Relaxed structures: In0.25Al0.75As0.5P0.5/GaAs on GaAs(001)

Each layer is strained to the substrate's lattice, and an alloy is one quasirandom cell.

A superlattice of the two layers (Al18As34Ga24In6P14), relaxed in r2SCAN:
96
Lattice="7.9917 0 0 0 7.9917 0 0 0 33.9804" pbc="T T T"
In 0.061 0.009 0.718
Al 0.022 4.004 0.758
Al 3.974 4.014 0.777
Al 3.928 7.987 0.751
P 1.991 3.982 2.147
P 6.003 4.08 2.051
P 2.084 0.023 2.24
As 5.906 7.915 2.153
Al 6.027 5.928 3.53
Al 1.976 5.981 3.488
Al 2.011 2.019 3.568
In 5.983 2.068 3.605
P 0.019 5.979 4.863
As 3.986 5.965 4.895
P 0.113 2.014 5.009
P 3.882 2.022 5.033
Al 0.02 7.952 6.246
Al 3.979 0.004 6.296
Al 0.064 4.039 6.287
Al 3.932 3.993 6.339
P 1.993 4.093 7.675
As 5.997 4.075 7.65
As 1.985 7.903 7.702
As 6.008 7.914 7.674
Al 2.009 5.934 9.138
In 6.015 2.014 9.236
In 1.977 2.061 9.189
Al 5.975 5.978 9.176
As 0.019 5.874 10.542
As 3.966 5.977 10.627
As 3.977 2.004 10.847
P 0.017 2.112 10.756
Al 0.02 4.005 12.132
Al 3.922 7.932 12.138
In 0.071 7.975 12.081
Al 3.979 4.049 12.176
P 6.012 4.103 13.439
P 1.986 4.005 13.532
As 5.913 7.878 13.518
P 2.081 7.98 13.629
Al 2.016 2.017 14.918
In 5.981 2.052 14.937
Al 6.042 5.927 14.938
Al 1.964 5.971 14.907
P 0.106 2.003 16.332
P 0.016 5.978 16.283
As 3.993 5.96 16.295
P 3.893 2.018 16.369
Ga 0.031 3.997 17.65
Ga 0.02 7.983 17.63
Ga 3.98 0.02 17.666
Ga 3.97 3.965 17.714
As 6.005 0.007 19.05
As 1.984 4.002 19.124
As 6.012 3.983 19.066
As 1.99 7.979 19.092
Ga 1.988 1.989 20.508
Ga 6.007 1.993 20.491
Ga 1.995 5.997 20.522
Ga 5.999 5.994 20.474
As 4.002 1.994 21.907
As 7.989 1.993 21.928
As 4.008 5.995 21.912
As 7.981 5.996 21.92
Ga 4.001 0 23.332
Ga 4 3.994 23.33
Ga 7.989 3.996 23.337
Ga 7.988 7.989 23.339
As 1.998 7.99 24.748
As 5.995 0 24.753
As 1.999 3.997 24.751
As 5.994 3.995 24.757
Ga 1.996 1.995 26.17
Ga 5.996 1.994 26.17
Ga 1.996 5.997 26.172
Ga 5.996 5.997 26.171
As 3.998 1.988 27.579
As 7.989 1.995 27.595
As 3.997 6.005 27.582
As 7.99 5.999 27.598
Ga 3.997 0.002 29.017
Ga 7.988 0.003 29.029
Ga 4.001 3.996 28.972
Ga 7.984 3.995 29.011
As 2.002 0.009 30.441
As 2.02 3.993 30.385
As 5.968 3.998 30.418
As 5.986 0.003 30.456
Ga 2.025 2.029 31.841
Ga 2.016 5.971 31.814
Ga 5.959 2.016 31.863
Ga 5.967 5.981 31.862
As 0.006 2.115 33.209
As 0.021 5.89 33.204
As 3.981 2.011 33.329
As 3.963 5.992 33.301
